Relaxed point defects in CaIn2S4 (Fddd)

Each is one defect in a periodic cell, named by the atoms that it adds and removes. Nearby atoms may have rearranged, and its site needn't be the most stable one. Unless it was free, the lattice is the bulk crystal's, which may come from another functional.

Cd in place of one In atom (Ca8CdIn15S32, charge -1), relaxed in r2SCAN+rVV10:
56
Lattice="10.072 0 6.4823 -10.072 0 6.4823 0 -10.3416 6.4823" pbc="T T T"
In -0.017 -0.218 1.671
S 3.195 -0.001 3.203
S -0.039 -1.96 3.349
In -0.001 -6.265 4.412
Ca -2.496 -2.514 4.883
Ca 2.412 -2.532 4.881
S 5.023 -1.895 6.23
S -0.04 -3.248 6.334
S -5.027 -1.93 6.334
S -3.166 -5.175 6.503
S 3.185 -5.173 6.504
S 1.915 -0.054 6.501
S -8.227 -0.008 6.505
S -1.92 -0.019 6.544
S 8.223 -0.026 6.462
S -0.032 -7.029 6.698
In -5.041 -4.062 7.674
In -0.002 -1.072 7.65
Ca -2.555 -7.758 8.119
Ca 2.48 -7.776 8.124
In -0.01 -4.924 8.073
In 5.052 -4.936 8.127
In -4.986 -0.245 8.074
In 5.025 -1.114 8.521
S -0.038 -8.441 9.426
S 5.072 -7.057 9.469
S -5.077 -7.101 9.575
S -3.173 -10.333 9.697
S -8.2 -5.152 9.73
S -1.847 -5.166 9.738
S 1.844 -5.19 9.704
S 8.196 -5.183 9.689
S -3.195 -0.012 9.778
S 3.178 -0.023 9.767
S 5.071 -3.249 9.865
S -5.07 -3.289 9.967
S 0.034 -1.876 9.951
In -5.027 -9.232 10.926
In -5.067 -5.409 11.308
Ca -2.501 -2.582 11.33
Ca 2.573 -2.591 11.332
In 4.997 -10.109 11.382
In 0.007 -5.455 11.378
Cd 0.003 -9.222 11.754
In 5.054 -6.285 11.761
S 0.031 -3.292 12.679
S -3.198 -5.162 12.93
S 3.178 -5.165 12.931
S 5.017 -8.416 13.11
S -5.013 -8.461 13.218
S 0.035 -7.029 13.191
Ca -2.405 -7.797 14.532
Ca 2.485 -7.81 14.537
In -0.003 -4.1 14.96
S 0.035 -8.427 16.072
In 0.013 -10.115 17.807

Cd in place of one In atom (Ca8CdIn15S32, charge +1), loosely relaxed in r2SCAN+rVV10:
56
Lattice="10.072 0 6.4823 -10.072 0 6.4823 0 -10.3416 6.4823" pbc="T T T"
In -0.106 -0.179 1.639
S 3.244 -0.16 3.327
S -3.114 -0.073 3.341
S -0.053 -1.883 3.375
In 0 -6.217 4.415
Ca -2.629 -2.819 4.729
Ca 2.483 -2.659 4.945
S -4.993 -1.962 6.336
S 5.127 -1.951 6.275
S 3.132 -5.178 6.449
S -0.272 -2.906 6.419
S -3.253 -5.211 6.468
S -8.255 -0.027 6.548
S -0.112 -6.847 6.721
S 2.136 -0.105 6.691
In -5.107 -4.095 7.681
In 0.006 -0.715 7.715
Ca 2.401 -7.651 7.926
Ca -2.602 -7.71 8.086
In 4.958 -4.961 8.118
In -0.134 -4.698 8.075
In -5.066 -0.272 8.062
In 5.084 -1.141 8.569
S 0.026 -8.367 9.401
S 4.888 -7.077 9.495
S -5.06 -7.157 9.594
S -3.156 -0.018 9.641
S -1.944 -5.199 9.728
S -8.218 -5.096 9.738
S 1.74 -5.149 9.666
S 8.193 -5.135 9.668
S 3.219 -0.06 9.82
S 4.958 -3.307 9.868
S -0.017 -1.785 9.916
S -5.062 -3.337 9.983
In -4.984 -9.268 10.97
Cd 1.02 -9.628 11.189
In -0.085 -5.726 11.27
In -5.042 -5.456 11.311
Ca -2.492 -2.677 11.322
Ca 2.516 -2.652 11.325
In 5.155 -10.188 11.397
In 4.936 -6.337 11.792
S -0.013 -3.543 12.614
S 8.179 -10.333 12.922
S -1.283 -9.128 12.852
S -3.234 -5.248 12.993
S 3.076 -5.248 12.986
S 5.054 -8.477 13.11
S -0.079 -7.437 13.152
S -5.037 -8.489 13.255
Ca 2.605 -7.931 14.669
Ca -2.621 -7.62 14.819
In 0.019 -3.994 14.981
S 0.044 -8.385 16.125
In 0.011 -10.088 17.841

Cd in place of one In atom (Ca8CdIn15S32, charge +3), loosely relaxed in r2SCAN+rVV10:
56
Lattice="10.072 0 6.4823 -10.072 0 6.4823 0 -10.3416 6.4823" pbc="T T T"
In 0.149 -0.478 1.495
S -0.08 -1.95 3.387
S 3.072 -0.281 3.375
In -0.12 -6.363 4.535
Ca 2.395 -2.858 4.84
Ca -2.494 -2.621 4.959
S -5.079 -1.873 6.229
S 5.04 -1.881 6.182
S -8.161 -0.038 6.329
S 0.012 -3.151 6.392
S -3.239 -5.144 6.462
S 3.227 -5.057 6.462
S -1.83 -0.042 6.502
S -0.098 -7.062 6.885
In -5.093 -3.984 7.612
Ca 2.58 -7.418 7.764
In -0.069 -1.069 7.82
Ca -2.786 -7.65 7.924
In -5.066 -0.19 7.944
In -0.077 -4.853 8.104
In 5.117 -4.928 8.111
In 5.37 -1.262 8.474
S 4.994 -7.082 9.391
S 3.146 -0.341 9.387
S -5.213 -7.02 9.481
S -3.157 -10.182 9.741
S 1.565 -9.172 9.734
S -1.9 -5.272 9.739
S 1.8 -5.169 9.693
S -8.319 -5.198 9.822
S 8.123 -5.245 9.772
S 5.14 -3.283 9.889
S -5.125 -3.238 9.91
S -0.106 -1.921 10.069
In -5.138 -9.122 10.749
In -5.03 -5.376 11.258
Ca -2.563 -2.701 11.328
Ca 2.475 -2.71 11.316
In 5.129 -10.066 11.442
In -0.023 -5.417 11.377
Cd -0.106 -9.268 11.643
In 4.967 -6.203 11.653
S -0.046 -3.323 12.782
S -3.181 -5.189 12.892
S 3.112 -5.079 12.885
S 4.862 -8.322 13.036
S -0.006 -7.177 13.015
S 8.246 -10.253 13.059
S -5.078 -8.443 13.086
S 2.192 -10.244 14.056
Ca 2.375 -7.357 14.514
Ca -2.443 -7.754 14.55
In -0.117 -4.127 15.061
S -3.302 -10.315 16.138
S -0.005 -8.407 16.086
In -0.064 -10.097 17.794

Cd in place of one In atom (Ca8CdIn15S32, atomic moments summing to 0.7 μB), relaxed in r2SCAN+rVV10:
56
Lattice="10.072 0 6.4823 -10.072 0 6.4823 0 -10.3416 6.4823" pbc="T T T"
In -0.011 -0.227 1.668
S 3.185 -0.004 3.21
S -0.042 -1.954 3.358
In 0.004 -6.275 4.415
Ca -2.488 -2.575 4.84
Ca 2.41 -2.585 4.831
S 4.955 -1.868 6.234
S -0.037 -3.257 6.34
S -4.961 -1.917 6.331
S -3.171 -5.204 6.494
S 3.184 -5.194 6.494
S -8.22 -0.002 6.502
S 1.845 -0.031 6.517
S 8.219 -0.015 6.468
S -0.031 -7.046 6.694
In -5.017 -4.057 7.674
In 0 -1.144 7.707
Ca -2.572 -7.758 8.1
Ca 2.503 -7.766 8.091
In -0.009 -4.95 8.071
In 5.039 -4.939 8.127
In -5.01 -0.248 8.083
In 5.046 -1.125 8.535
S -0.017 -8.441 9.414
S 5.062 -7.062 9.467
S -5.077 -7.093 9.567
S -3.166 -10.33 9.709
S -8.203 -5.151 9.728
S -1.848 -5.173 9.732
S 1.848 -5.178 9.703
S 8.199 -5.189 9.695
S 3.169 -0.028 9.735
S -3.185 -0.01 9.758
S 5.076 -3.259 9.869
S -5.067 -3.294 9.969
S 0.027 -1.891 9.996
In -5.039 -9.222 10.906
In -5.053 -5.416 11.31
Ca -2.522 -2.586 11.349
Ca 2.586 -2.598 11.341
In 5.01 -10.093 11.362
In 0.009 -5.415 11.37
Cd -0.014 -9.146 11.736
In 5.029 -6.292 11.76
S 0.028 -3.274 12.694
S -3.195 -5.141 12.939
S 3.178 -5.139 12.938
S -1.844 -10.339 13.04
S 4.966 -8.424 13.109
S -4.97 -8.479 13.208
S 0.031 -7.006 13.178
Ca -2.412 -7.752 14.589
Ca 2.483 -7.746 14.577
In -0.009 -4.094 14.966
S 0.042 -8.431 16.067
In 0.011 -10.103 17.812

Cd in place of one In atom (Ca8CdIn15S32, charge +2, atomic moments summing to 0.7 μB), loosely relaxed in r2SCAN+rVV10:
56
Lattice="10.072 0 6.4823 -10.072 0 6.4823 0 -10.3416 6.4823" pbc="T T T"
Cd -0.851 -0.099 2.009
S -3.096 -0.323 3.399
In 0.003 -6.2 4.501
Ca -2.727 -2.741 5.044
Ca 2.585 -2.692 5.063
S -0.053 -3.083 6.238
S 5.035 -1.9 6.286
S -5.119 -1.948 6.402
S -8.169 -0.205 6.424
S -3.256 -5.164 6.505
S 3.188 -5.209 6.516
S -0.01 -6.997 6.78
In -5.154 -4.074 7.729
In -0.02 -1.024 7.74
Ca -2.601 -7.504 8.033
In 0.001 -4.796 7.984
S -8.749 -1.358 7.98
In 5.067 -4.994 8.142
In -5.112 -0.257 8.135
Ca 2.468 -7.671 8.274
In 5.043 -1.254 8.607
S 5.037 -7.098 9.511
S -0.095 -8.327 9.634
S -4.997 -7.175 9.633
S -1.895 -5.022 9.608
S 1.806 -5.12 9.67
S -3.241 -0.05 9.733
S 3.146 -10.281 9.815
S 8.223 -5.06 9.757
S -8.265 -4.99 9.779
S 3.245 -0.042 9.792
S 4.992 -3.377 9.932
S -5.097 -3.339 10.027
S 0.02 -1.826 10.012
In -4.953 -9.29 10.977
In -0.095 -5.441 11.232
In -5.023 -5.475 11.35
Ca 2.551 -2.705 11.308
Ca -2.569 -2.562 11.294
In 5.067 -10.094 11.452
In 4.952 -6.31 11.791
In 0.004 -9.151 11.884
S -0.079 -3.308 12.658
S 8.04 -10.181 12.83
S 1.869 -10.271 13.033
S -3.176 -5.218 12.974
S 3.093 -5.208 12.989
S -1.881 -10.22 13.067
S 4.996 -8.41 13.176
S 0.004 -6.924 13.197
S -5.08 -8.498 13.254
Ca 2.58 -7.827 14.648
In -0.019 -4.671 14.636
Ca -2.509 -7.82 14.66
S 0.071 -8.348 16.131
In -0.125 -10.055 17.848
